Relaxed surfaces of NaVN2 (I-42d)

Miller indices refer to the conventional cell with roughly a = 5.0 Å, c = 8.3 Å. A slab's termination, or an adsorbate's site, needn't be the most stable one. Unless it was free, the lattice is the bulk crystal's, which may come from another functional.

A (116) slab (36 N, 18 Na and 18 V atoms), relaxed in r2SCAN with the first 24 atoms held:
72
Lattice="7.2669 0 0 0 11.6363 0 0 0 25.4474" pbc="T T F"
V 1.817 5.265 11.225
Na 5.45 5.265 11.225
V 0 11.084 11.225
Na 3.633 11.084 11.225
N 4.022 1.869 11.407
N 5.062 7.687 11.407
N 6.879 1.142 11.679
N 2.205 6.96 11.679
Na 1.817 1.862 12.497
V 5.45 1.862 12.497
Na 0 7.68 12.497
V 3.633 7.68 12.497
N 1.429 4.284 12.679
N 0.388 10.102 12.679
N 5.838 3.556 12.951
N 3.245 9.375 12.951
V 0 4.276 13.769
Na 3.633 4.276 13.769
V 1.817 10.095 13.769
Na 5.45 10.095 13.769
N 5.062 0.88 13.951
N 4.022 6.698 13.951
N 2.205 0.153 14.222
N 6.879 5.971 14.222
Na 2.143 3.362 7.441
Na 6.94 9.18 7.441
N 0.097 4.715 7.591
N 1.72 10.533 7.591
V 6.548 3.157 7.851
V 2.536 8.976 7.851
N 0.314 1.662 8.077
N 1.503 7.481 8.077
V 1.618 0.455 8.593
V 0.199 6.273 8.593
N 3.062 1.515 8.742
N 6.021 7.333 8.742
Na 5.417 0.459 8.8
Na 3.666 6.278 8.8
N 5.404 3.206 9.183
N 3.68 9.024 9.183
V 3.826 2.745 9.865
V 5.258 8.563 9.865
N 2.958 4.316 10.161
N 0.379 5.562 10.249
N 6.125 10.134 10.161
N 1.438 11.38 10.249
Na 0.246 3.013 10.411
Na 1.571 8.832 10.411
Na 0.018 0.937 14.853
Na 1.799 6.755 14.853
V 3.669 0.792 15.098
V 5.414 6.61 15.098
N 0.452 3.437 15.27
N 1.364 9.256 15.27
N 3.233 2.434 15.551
N 5.851 8.252 15.551
Na 5.38 3.177 16.274
Na 3.703 8.995 16.274
V 1.728 2.989 16.439
V 0.089 8.807 16.439
N 4.941 5.594 16.548
N 4.142 11.412 16.548
N 0.686 1.829 17.308
Na 0.034 5.478 17.338
N 1.13 7.647 17.308
Na 1.783 11.296 17.338
N 6.804 1.295 17.374
N 2.28 7.113 17.374
N 2.223 4.395 17.472
V 3.35 5.715 17.468
N 6.86 10.214 17.472
V 5.733 11.533 17.468

A (101) slab (24 N, 12 Na and 12 V atoms), relaxed in r2SCAN:
48
Lattice="5.1385 0 0 0 9.6308 0 0 0 27.8579" pbc="T T F"
N 3.177 8.174 7.575
Na 2.987 0.92 7.741
Na 5.131 7.006 7.99
N 3.987 4.752 8.941
N 1.227 9.487 9.028
V 5.105 3.427 9.103
V 2.553 8.198 9.084
N 4.33 1.937 9.475
N 1.787 6.541 9.564
V 5.119 0.33 10.148
N 1.327 3.744 10.131
V 2.583 5.11 10.07
N 3.879 8.721 10.289
Na 2.574 1.97 11.177
Na 5.114 6.844 11.208
N 3.257 5.29 11.728
N 0.717 0.57 11.779
Na 5.126 3.771 12.317
Na 2.547 8.623 12.324
N 3.826 1.961 13.332
N 1.263 6.761 13.277
V 5.119 0.713 13.402
V 2.538 5.507 13.367
N 1.792 3.972 13.929
N 4.399 8.787 13.929
V 2.538 2.436 14.491
N 3.826 5.982 14.526
V 5.119 7.23 14.456
N 1.263 1.182 14.581
Na 5.126 4.172 15.541
Na 2.547 8.951 15.534
N 3.257 2.653 16.13
N 0.717 7.374 16.079
Na 5.114 1.1 16.65
Na 2.574 5.974 16.681
N 3.879 8.853 17.569
N 1.327 4.199 17.727
V 5.119 7.613 17.71
V 2.583 2.834 17.788
N 1.787 1.403 18.294
N 4.33 6.006 18.383
V 5.105 4.516 18.755
N 1.227 8.087 18.83
V 2.553 9.377 18.774
N 3.987 3.192 18.917
Na 5.131 0.937 19.868
Na 2.987 7.023 20.116
N 3.177 9.4 20.283

A (112) slab (32 N, 16 Na and 16 V atoms), relaxed in r2SCAN with the first 24 atoms held:
64
Lattice="7.2669 0 0 0 10.9159 0 0 0 25.6651" pbc="T T F"
Na 1.817 2.109 11.089
V 5.45 2.109 11.089
Na 0 4.838 11.089
V 3.633 4.838 11.089
Na 1.817 7.567 11.089
V 5.45 7.567 11.089
Na 0 10.296 11.089
V 3.633 10.296 11.089
N 5.838 2.3 12.833
N 3.245 5.029 12.833
N 5.838 7.758 12.833
N 3.245 10.487 12.833
N 0.388 0.088 13.412
N 1.429 2.817 13.412
N 0.388 5.546 13.412
N 1.429 8.275 13.412
V 0 1.799 13.8
Na 3.633 1.799 13.8
V 1.817 4.528 13.8
Na 5.45 4.528 13.8
V 0 7.257 13.8
Na 3.633 7.257 13.8
V 1.817 9.986 13.8
Na 5.45 9.986 13.8
Na 5.766 4.715 7.324
N 3.184 5.192 7.503
N 5.72 2.334 7.675
N 0.346 6.325 7.867
N 1.179 3.294 7.971
N 0.184 0.11 8.199
N 1.872 8.728 8.232
Na 3.577 2.895 8.318
V 1.754 4.999 8.279
Na 5.169 0.028 8.445
V 0.299 7.916 8.4
V 1.762 10.495 8.382
V 7.157 2.111 8.451
Na 3.668 7.123 8.744
N 2.353 0.064 9.94
N 6.864 8.1 10.011
N 2.221 5.288 10.117
N 6.929 2.479 10.233
N 4.042 3.13 10.706
N 5.059 5.912 10.689
N 4.003 8.571 10.708
N 5.059 0.323 10.787
N 4.716 0.563 15.14
N 4.719 6.022 15.14
N 2.169 4.807 15.594
N 2.17 10.259 15.59
N 7.065 1.9 15.66
N 7.067 7.362 15.651
N 4.561 3.324 16.195
N 4.563 8.78 16.186
V 5.348 1.719 16.31
Na 2.093 2.261 16.286
Na 7.108 4.694 16.255
V 3.887 4.973 16.292
V 5.348 7.176 16.309
Na 2.094 7.713 16.288
Na 7.113 10.162 16.259
V 3.89 10.43 16.292
N 4.609 0.609 17.543
N 4.602 6.073 17.542

A (111) slab (28 N, 14 Na and 14 V atoms), relaxed in r2SCAN with the first 24 atoms held:
56
Lattice="7.2669 0 0 -3.6334 8.9191 0 0 0 25.7251" pbc="T T F"
N 3.245 1.512 10.728
V 1.817 2.6 10.789
Na 5.45 2.6 10.789
N 1.429 8.147 10.849
Na 0 0 11.618
V 3.633 0 11.618
N -1.429 7.831 11.558
N 4.022 5.547 11.679
N -0.388 5.231 12.387
V -1.817 6.319 12.448
Na 1.817 6.319 12.448
N 1.429 2.948 12.508
N 5.838 2.631 13.217
N 4.022 0.348 13.338
V 0 3.719 13.277
Na 3.633 3.719 13.277
N 6.879 0.032 14.047
Na 1.817 1.12 14.107
V 5.45 1.12 14.107
N -2.205 6.667 14.167
N 2.205 6.351 14.876
Na 0 7.439 14.936
V 3.633 7.439 14.936
N 0.388 4.067 14.997
N -0.048 3.64 7.602
Na 2.019 4.902 7.61
N 1.283 0.967 7.665
V -0.826 5.121 7.875
N 5.741 0.391 8.311
Na 3.533 1.505 8.268
V -0.019 1.691 8.279
N 0.253 6.533 8.303
Na -1.963 7.927 9.033
N 5.222 4.764 9.09
N 3.136 6.745 9.087
V 1.689 7.782 9.059
N 2.396 4.071 9.87
V 3.704 5.28 9.959
N 0.354 1.933 10.059
Na 0.33 5.217 10.291
Na 5.316 4.653 15.649
N 2.707 0.339 15.803
N 3.061 3.481 15.789
V 1.804 4.767 15.781
N 5.183 1.452 15.919
V 3.487 1.789 16.452
N -3.216 8.026 16.66
Na -0.124 2.573 16.963
Na 1.763 8.108 17.286
V -1.605 8.651 17.266
N 1.401 5.071 17.506
N -0.525 7.279 17.777
N 2.685 1.347 17.998
N -1.391 4.535 17.987
V -0.169 5.604 18.221
Na 3.505 4.167 18.286
